Relaxed structures: amorphous As27Se65S8

A learned potential made each cell by melting and quenching, and DFT then relaxed it at 0 K.

A cell of the glass, with its volume free (As26S8Se63), relaxed in r2SCAN+rVV10:
97
Lattice="14.1418 0 0 0 14.1418 0 0 0 14.1418" pbc="T T T"
As 8.799 0.295 0.289
Se 5.041 11.06 0.307
As 13.058 1.305 0.393
Se 7.981 2.554 0.547
Se 4.515 4.558 0.609
Se 11.662 6.446 0.608
Se 5.797 1.658 0.958
Se 2.869 8.471 1.03
Se 11.166 2.707 1.063
Se 9.689 9.335 1.062
Se 0.98 3.911 1.426
Se 12.493 13.333 1.44
Se 6.883 13.683 1.531
As 13.788 6.675 1.812
Se 6.925 6.242 2.032
Se 8.264 11.008 2.092
Se 0.409 1.739 2.215
As 4.081 10.098 2.33
As 3.191 3.87 2.571
Se 13.122 8.897 2.659
Se 2.116 11.448 2.764
Se 4.155 0.12 3.128
As 9.084 6.178 3.156
Se 3.279 6.161 3.434
S 13.114 5.731 3.767
Se 9.481 11.776 3.939
As 11.827 7.578 4.186
As 6.056 1.001 4.445
Se 5.597 3.417 4.525
Se 13.163 11.367 4.623
As 2.938 12.806 4.589
Se 10.126 2.642 4.733
Se 8.667 7.962 4.751
S 6.414 12.097 4.866
Se 2.044 2.538 5.013
Se 6.32 7.978 5.086
Se 9.18 4.797 5.154
Se 1.676 9.049 5.692
Se 4.517 11.262 5.703
Se 3.312 6.022 5.788
As 8.089 10.851 5.75
As 0.156 0.02 5.947
Se 12.157 13.05 5.94
Se 8.759 1.233 5.962
As 1.012 6.78 6.175
As 4.118 2.884 6.337
S 12.304 8.254 6.32
As 13.774 10.001 6.527
Se 5.068 0.701 6.637
S 13.402 1.799 7.049
Se 0.97 3.239 7.021
Se 6.014 7.751 7.419
Se 9.1 12.255 7.499
Se 1.467 12.819 7.53
Se 9.362 2.251 8.118
Se 8.711 6.668 8.254
Se 6.116 4.276 8.389
Se 6.499 9.87 8.42
Se 1.111 6.973 8.593
Se 10.265 10.643 8.758
As 13.336 5.579 8.906
As 4.207 10.347 9.076
As 13.895 12.447 9.184
Se 3.341 1.754 9.431
As 3.935 4.101 9.469
Se 7.761 1.586 9.642
S 10.084 5.345 9.573
As 6.994 6.069 9.819
As 12.213 0.888 9.942
S 0.284 3.843 9.908
Se 3.725 8.182 10.149
Se 0.921 10.69 10.289
As 9.035 13.908 10.625
Se 0.188 0.102 10.707
Se 12.501 3.113 10.755
Se 9.332 10.726 10.947
Se 12.497 6.493 10.987
Se 5.043 11.599 10.973
S 8.721 5.137 11.092
As 12.987 9.84 11.296
Se 3.201 13.033 11.43
As 4.361 1.044 11.531
Se 5.016 4.141 11.621
Se 9.119 8.378 11.559
Se 10.722 0.94 11.874
Se 0.524 6.841 12.025
Se 4.957 8.105 12.122
Se 12.06 11.632 12.532
Se 7.611 13.509 12.516
S 2.746 1.704 12.999
As 2.982 3.984 12.97
Se 14.121 8.828 13.164
As 3.495 9.73 13.164
Se 11.786 4.428 13.629
As 7.933 8.646 13.67
Se 7.906 6.212 14.025
Se 13.835 12.133 14.104

A cell of the glass, with its volume free (As28S8Se67), relaxed in r2SCAN+rVV10:
103
Lattice="14.3885 0 0 0 14.3885 0 0 0 14.3885" pbc="T T T"
Se 10.657 9.527 0.004
Se 9.995 2.283 0.137
As 11.12 4.493 0.224
Se 3.64 9.819 0.275
Se 4.923 7.853 0.385
Se 2.315 5.42 0.683
Se 8.366 6.481 0.654
Se 4.607 2.203 0.928
Se 12.096 7.919 0.857
Se 8.329 13.17 0.961
As 11.753 13.799 1.041
Se 13.226 11.932 1.138
Se 6.859 1.814 1.209
Se 0.886 2.142 1.64
Se 0.233 5.844 1.62
Se 7.373 9.661 1.909
As 3.63 6.822 2.16
As 3.058 13.883 2.244
As 13.731 3.743 2.526
As 4.13 10.666 2.533
As 8.979 11.331 2.539
Se 5.259 12.85 2.516
Se 1.963 11.742 2.576
Se 5.359 5.269 2.825
Se 12.744 9.043 2.927
Se 8.775 3.776 2.983
As 2.312 2.715 3.554
Se 6.341 1.325 3.92
Se 10.464 5.184 3.888
Se 9.255 7.207 3.933
Se 9.785 0.301 4.077
Se 11.72 1.694 4.328
Se 2.668 0.474 4.408
Se 7.767 11.988 4.401
S 5.5 8.208 4.601
Se 12.786 7.517 4.71
As 8.432 2.177 4.781
Se 0.307 3.437 4.76
As 13.367 0.037 4.909
Se 1.701 9.223 5.004
S 11.84 12.746 4.983
As 5.883 6.047 5.058
Se 0.719 7.109 5.159
Se 13.401 11.146 5.195
Se 5.9 14.373 5.934
Se 10.099 10.1 6.024
Se 4.423 11.133 5.954
Se 3.749 5.746 6.221
Se 9.249 7.93 6.214
As 6.252 9.517 6.314
Se 6.477 3.453 6.829
As 12.339 9.87 6.998
S 13.922 0.405 7.142
As 2.69 10.012 7.144
Se 2.813 2.216 7.325
Se 1.362 12.018 7.421
Se 11.869 4.224 7.557
Se 9.555 4.423 7.58
Se 8.944 13.098 7.728
As 4.335 4.053 7.838
As 6.459 1.256 7.861
Se 8.918 1.022 8.009
S 12.202 0.767 8.19
Se 5.344 8.193 8.208
Se 1.446 3.79 8.515
Se 11.959 11.612 8.628
S 6.201 11.517 8.871
S 12.355 2.61 9.032
Se 14.376 6.6 9.114
Se 9.117 6.076 9.287
As 6.836 5.271 9.618
Se 1.647 8.153 9.746
As 1.648 12.805 9.688
Se 8.551 9.158 9.809
As 7.822 12.76 9.844
Se 3.649 14.226 9.897
As 6.184 9.54 10.027
S 7.144 3.114 10.197
As 13.275 10.511 10.295
Se 11.693 8.67 10.6
As 3.983 6.062 10.677
Se 1.47 3.307 10.816
Se 2.803 10.974 10.768
Se 11.818 5.07 11.092
As 13.264 6.99 11.23
Se 8.917 11.037 11.167
As 4.574 12.542 11.353
Se 3.602 3.868 11.645
Se 6.17 6.266 11.742
Se 2.46 7.46 11.856
Se 12.541 12.12 11.929
Se 9.572 2.054 12.242
Se 6.347 0.672 12.43
As 7.333 2.924 12.443
Se 12.831 4.051 12.936
As 4.105 1.115 13.091
Se 9.667 5.741 13.165
As 0.028 11.868 13.417
Se 0.662 14.186 13.504
Se 3.649 13.173 13.555
Se 12.87 0.734 13.717
S 10.068 13.061 14.031
As 8.327 8.754 14.272

A cell of the glass, with its volume free (As26S8Se63), relaxed in r2SCAN+rVV10:
97
Lattice="14.1391 0 0 0 14.1391 0 0 0 14.1391" pbc="T T T"
Se 1.048 7.536 0.144
Se 6.888 7.452 0.096
S 8.03 3.914 0.204
Se 3.257 14.095 0.478
Se 3.338 7.253 0.6
Se 10.396 1.733 0.865
As 7.833 11.66 0.907
As 3.419 4.876 1.121
As 8.769 8.553 1.216
Se 13.103 4.24 1.267
Se 12.299 0.404 1.394
Se 13.485 11.245 1.512
Se 6.183 1.879 2.233
Se 7.012 9.996 2.428
As 11.23 4.928 2.589
Se 11.672 10.383 2.659
Se 2.75 13.932 2.784
Se 1.958 5.386 2.975
Se 6.065 5.434 3.121
As 3.307 11.608 3.066
Se 10.051 12.119 3.239
Se 12.43 6.897 3.363
Se 7.117 0.129 3.458
As 11.271 0.03 3.558
Se 8.24 6.171 3.61
Se 1.335 3.253 3.797
S 1.273 8.916 3.873
Se 5.7 3.359 4.097
Se 1.368 11.053 4.413
Se 11.596 3.449 4.531
S 9.674 8.96 4.727
Se 12.799 12.831 4.811
Se 9.267 3.168 4.933
Se 4.936 11.705 4.873
As 5.283 14.049 5.1
As 7.707 7.978 5.214
Se 0.388 0.19 5.404
As 11.103 7.296 5.357
Se 9.273 0.937 5.774
Se 1.33 7.801 5.784
Se 3.595 6.981 5.858
Se 1.602 3.545 6.095
Se 12.669 8.898 6.288
As 3.719 2.761 6.942
Se 5.272 4.648 6.87
Se 12.851 5 7.064
S 10.043 11.862 7.082
Se 6.585 13.637 7.096
Se 8.294 6.727 7.212
Se 11.018 1.285 7.302
Se 7.205 10.193 7.333
As 0.594 13.287 7.573
Se 7.083 3.302 7.722
Se 3.471 10.097 7.715
As 4.512 7.931 7.857
Se 2.929 13.877 7.89
As 11.624 13.098 8.101
Se 10.926 4.994 8.403
Se 0.232 6.258 8.433
As 12.688 8.06 8.55
As 6.023 1.36 8.665
As 7.612 8.42 8.878
S 2.866 3.219 8.988
As 8.898 11.574 9.032
Se 14.038 0.862 9.107
Se 14.049 9.944 9.14
Se 5.008 11.029 9.193
As 2.25 1.136 9.73
Se 3.218 6.91 9.663
Se 8.071 0.878 9.783
Se 9.616 9.419 9.839
Se 11.286 3.247 9.965
As 6.192 5.146 10.254
Se 10.822 12.812 10.286
As 13.491 3.642 10.812
S 3.608 11.631 10.914
Se 8.402 5.749 11.019
Se 4.88 6.925 11.324
Se 0.409 9.185 11.313
Se 4.453 13.619 11.282
S 5.753 3.258 11.493
As 7.828 2.394 11.842
Se 13.064 5.675 12.045
As 6.698 12.913 11.974
As 1.294 6.05 12.412
Se 12.826 1.983 12.455
Se 12.529 9.449 12.476
Se 0.709 12.183 12.615
Se 7.05 0.681 13.383
As 12.61 11.716 13.423
As 8.416 5.799 13.454
Se 1.188 0.185 13.56
Se 1.943 3.983 13.593
Se 5.831 11.487 13.713
As 11.478 3.523 13.767
Se 10.439 6.805 13.89
S 9.247 10.249 13.919

A cell of the glass, with its volume free (As28S8Se67), relaxed in r2SCAN+rVV10:
103
Lattice="14.4229 0 0 0 14.4229 0 0 0 14.4229" pbc="T T T"
Se 12.642 0.535 0.12
As 8.808 0.424 0.246
Se 4.524 10.625 0.526
As 5.993 3.914 0.658
As 3.717 0.969 0.762
Se 10.86 13.649 0.908
Se 3.695 3.37 1.071
Se 9.031 8.744 1.051
Se 10.391 3.112 1.219
Se 14.031 3.682 1.456
S 1.733 0.703 1.945
As 12.387 1.999 2.018
Se 2.356 6.399 2.037
As 6.375 10.688 2.081
As 10.151 10.682 2.08
Se 0.108 7.06 2.191
Se 7.11 8.392 2.334
As 3.04 10.22 2.403
Se 5.314 0.313 2.465
Se 12.173 9.535 2.71
Se 13.591 11.439 2.718
Se 6.887 3.11 2.796
Se 11.429 6.104 3.081
Se 8.091 5.095 3.245
Se 3.581 8.011 3.268
As 10.26 4.022 3.431
As 13.64 5.172 3.389
Se 8.029 12.992 3.562
Se 2.296 14.227 3.918
Se 4.849 10.739 3.956
Se 9.032 10.931 4.205
Se 4.12 1.184 4.307
Se 8.969 0.303 4.84
Se 14.036 11.926 4.947
Se 1.445 10.328 5.081
S 12.424 0.431 5.368
As 14.137 1.902 5.737
S 4.916 5.393 5.854
Se 7.142 7.792 6.029
Se 9.492 7.983 5.998
S 13.686 6.668 6.075
As 1.6 6.818 6.137
Se 7.097 0.922 6.263
Se 12.8 8.611 6.332
Se 8.446 4.311 6.384
Se 4.001 12.675 6.446
As 11.021 1.659 6.729
Se 12.613 3.476 6.783
As 3.864 3.707 6.963
Se 1.562 4.497 6.951
Se 2.644 10.706 7.015
Se 7.65 11.093 7.154
As 6.683 5.73 7.252
S 10.98 11.184 7.456
Se 0.753 0.88 7.713
As 9.405 9.577 7.873
As 9.363 12.699 7.937
As 13.411 13.682 8.041
Se 1.524 8.001 8.221
Se 7.753 1.218 8.432
Se 3.993 13.835 8.439
Se 8.973 3.409 8.474
Se 11.521 0.552 8.838
Se 12.585 8.711 8.852
As 3.736 7.589 9.149
Se 4.575 4.204 9.25
Se 12.609 6.514 9.417
Se 6.05 12.935 9.452
Se 4.342 9.886 9.571
Se 10.261 6.188 9.778
As 6.699 9.491 10.17
Se 3.015 2.803 10.277
Se 13.91 12.865 10.265
Se 9.099 12.389 10.404
As 1.173 4.412 10.53
Se 6.697 7.086 10.575
S 13.889 2.901 10.667
As 1.543 14.059 10.706
Se 9.937 10.251 10.893
Se 2.423 7.161 11.138
Se 5.912 0.065 11.238
As 10.537 4.423 11.448
S 2.687 12.362 11.712
As 7.78 2.673 11.99
As 0.364 10.083 12.402
Se 6.616 9.902 12.537
Se 9.689 1.279 12.596
As 3.581 8.6 12.69
Se 8.538 4.824 12.782
Se 1.269 0.725 12.913
As 13.575 3.426 12.902
Se 1.169 4.731 12.941
Se 12.139 5.411 12.853
Se 12.683 8.901 12.884
As 6.937 7.551 12.971
Se 11.05 10.542 13.032
Se 5.759 13.161 13.169
S 6.248 2.199 13.593
Se 14.124 11.977 13.727
Se 7.983 12.685 13.816
As 1.92 12.98 13.781
Se 4.792 6.895 13.894
Se 1.569 8.78 14.072

A cell of the glass, with its volume free (As26S8Se63), relaxed in r2SCAN+rVV10:
97
Lattice="14.1476 0 0 0 14.1476 0 0 0 14.1476" pbc="T T T"
Se 6.511 8.357 0.472
Se 3.379 9.988 0.476
Se 13.493 4.757 0.56
Se 9.944 4.076 0.671
Se 2.246 1.116 0.811
Se 12.379 10.124 0.808
Se 9.186 11.076 0.911
S 7.5 13.902 0.894
As 1.599 12.906 1.087
As 6.857 11.701 1.188
Se 5.964 1.212 1.434
As 10.5 1.843 1.419
Se 12.934 1.64 1.537
Se 2.931 4.881 1.715
As 10.334 12.928 2.051
Se 12.49 11.849 2.382
Se 9.408 7.138 2.604
Se 13.097 5.68 2.737
Se 4.792 5.846 2.861
As 9.67 4.753 2.987
Se 4.324 8.115 2.978
Se 2.932 12.222 3.008
Se 7.375 4.062 3.405
Se 6.405 11.272 3.512
As 14.042 3.795 3.916
Se 4.335 1.592 4.118
Se 8 1.849 4.059
As 8.68 10.642 4.107
S 1.276 9.285 4.324
S 11.986 2.925 4.412
S 10.518 7.677 4.446
Se 9.61 12.826 4.362
Se 1.417 12.988 4.607
Se 7.079 7.526 4.665
Se 3.194 8.363 5.048
Se 12.511 0.899 5.194
As 2.736 4.538 5.44
As 6.216 1.796 5.678
Se 2.63 2.137 5.651
Se 12.791 10.409 5.843
As 1.035 10.895 5.898
Se 0.415 4.78 6.077
As 13.456 8.095 6.08
As 8.966 7.85 6.158
Se 6.58 13.635 6.242
S 5.794 7.693 6.484
Se 8.663 10.256 6.467
Se 10.953 0.65 6.92
As 5.723 5.447 6.929
Se 4.511 11.167 6.909
Se 9.385 4.621 7.276
As 4.435 13.534 7.322
S 3.543 5.119 7.484
Se 11.617 7.693 7.667
As 11.617 5.236 7.788
Se 0.867 14.127 8.16
Se 0.529 8.098 8.274
Se 2.898 8.243 8.413
Se 11.776 1.796 8.766
S 7.555 2.024 8.768
Se 3.515 10.417 8.962
As 2.389 1.615 9.13
As 8.526 6.063 9.096
Se 12.433 12.229 9.16
Se 6.195 5.481 9.295
Se 1.083 3.669 9.396
Se 8.742 13.021 9.412
Se 5.054 13.539 9.677
As 13.324 0.169 9.845
As 5.673 1.741 10.01
Se 10.366 9.933 9.978
Se 11.485 5.444 10.275
Se 6.659 9.599 10.3
As 8.863 1.089 10.369
As 10.585 12.22 10.74
Se 9.367 4.639 10.839
As 13.093 8.217 11.071
S 2.116 1.158 11.342
Se 8.714 8.946 11.288
Se 0.658 6.509 11.569
As 1.264 3.248 11.76
Se 6.953 1.157 11.948
Se 0.451 9.934 11.978
Se 5.81 11.019 11.969
Se 13.013 2.902 12.12
Se 4.429 4.94 12.366
As 4.858 9.018 12.948
Se 12.967 11.276 12.917
Se 11.923 7.663 13.13
Se 7.596 6.683 13.344
Se 10.562 0.823 13.352
As 12.998 0.858 13.385
Se 3.054 12.075 13.506
Se 6.394 4.667 13.575
Se 4.313 1.226 13.834
Se 3.073 6.151 13.926
As -0.001 6.937 13.877

A cell of the glass, with its volume free (As28S8Se67), relaxed in r2SCAN+rVV10:
103
Lattice="14.4379 0 0 0 14.4379 0 0 0 14.4379" pbc="T T T"
As 5.339 2.078 0.07
As 10.573 10.922 0.219
Se 8.521 12.254 0.265
Se 1.632 0.137 0.507
Se 5.307 13.968 0.611
As 6.354 5.451 0.709
Se 7.018 10.578 0.986
As 8.551 8.662 1.064
Se 13.049 4.214 1.26
Se 10.162 5.571 1.293
As 1.218 12.403 1.377
Se 3.285 7.901 1.735
Se 10.425 0.333 1.781
As 8.79 3.776 1.809
Se 5.576 7.502 1.933
S 10.255 9.785 2.138
Se 0.441 2.981 2.226
As 3.75 2.019 2.671
Se 10.713 2.416 2.713
Se 0.049 9.457 2.682
As 12.829 11.219 2.812
As 1.469 4.977 3.091
Se 14.156 13.24 3.067
Se 6.044 1.683 3.337
Se 9.013 13.706 3.384
Se 4.228 11.198 3.7
Se 3.481 4.06 4.014
Se 7.842 4.447 3.959
Se 3.011 0.135 4.065
Se 12.921 6.428 4.233
As 9.146 6.422 4.28
Se 11.102 5.025 4.835
Se 5.858 12.389 4.87
As 5.118 0.271 5.142
Se 2.532 8.212 5.123
As 0.287 9.164 5.128
As 9.607 0.732 5.212
Se 0.301 5.363 5.24
Se 12.268 11.112 5.193
As 11.01 9.057 5.297
Se 8.78 9.966 5.508
Se 11.883 14.409 5.605
As 3.234 10.424 5.79
S 1.065 11.166 5.766
As 12.726 2.211 5.961
Se 0.647 1.76 6.081
Se 7.914 6.433 6.375
Se 8.323 13.654 6.641
S 6.822 2.838 6.799
Se 5.779 9.199 6.991
As 8.14 8.634 7.401
Se 2.788 13.53 7.452
As 0.535 0.02 7.734
Se 11.324 8.892 7.704
Se 12.848 7.16 8.042
As 5.457 1.655 8.194
Se 11.94 2.044 8.231
As 10.735 12.416 8.439
As 11.195 5.452 8.502
As 7.586 3.958 8.595
S 1.492 9.047 8.613
Se 3.916 3.481 8.746
Se 5.477 5.257 8.805
Se 9.212 14.246 8.754
Se 5.099 10.226 8.978
Se 12.989 3.96 9.091
Se 0.124 10.818 9.052
As 6.537 12.157 9.052
Se 1.185 1.454 9.542
Se 1.53 5.899 9.567
As 2.964 12.54 9.643
S 9.638 10.792 9.728
Se 12.622 13.072 9.828
Se 6.976 2.108 10.025
Se 5.086 13.515 10.43
Se 8.481 7.031 10.457
As 1.669 8.051 10.644
Se 10.512 5.87 10.795
Se 5.38 7.642 10.941
Se 8.014 11.63 10.925
Se 1.471 14.038 10.939
Se 0.122 10.606 11.423
Se 1.638 4.567 11.494
Se 13.859 8.363 11.542
As 6.699 5.744 11.671
Se 11.633 1.523 11.779
As 11.699 12.347 11.965
Se 10.069 14.167 11.951
Se 13.847 4.757 12.263
Se 8.553 3.152 12.544
Se 3.783 1.666 12.708
Se 5.887 9.22 12.668
S 3.84 9.884 13.183
Se 10.749 2.993 13.402
Se 9.699 9.041 13.416
Se 7.427 1.284 13.522
Se 13.191 13.499 13.471
As 3.496 13.848 13.511
S 7.67 6.497 13.624
Se 4.68 4.665 13.724
Se 2.792 8.085 13.882
Se 13.938 5.899 14.333
S 14.069 11.605 14.32
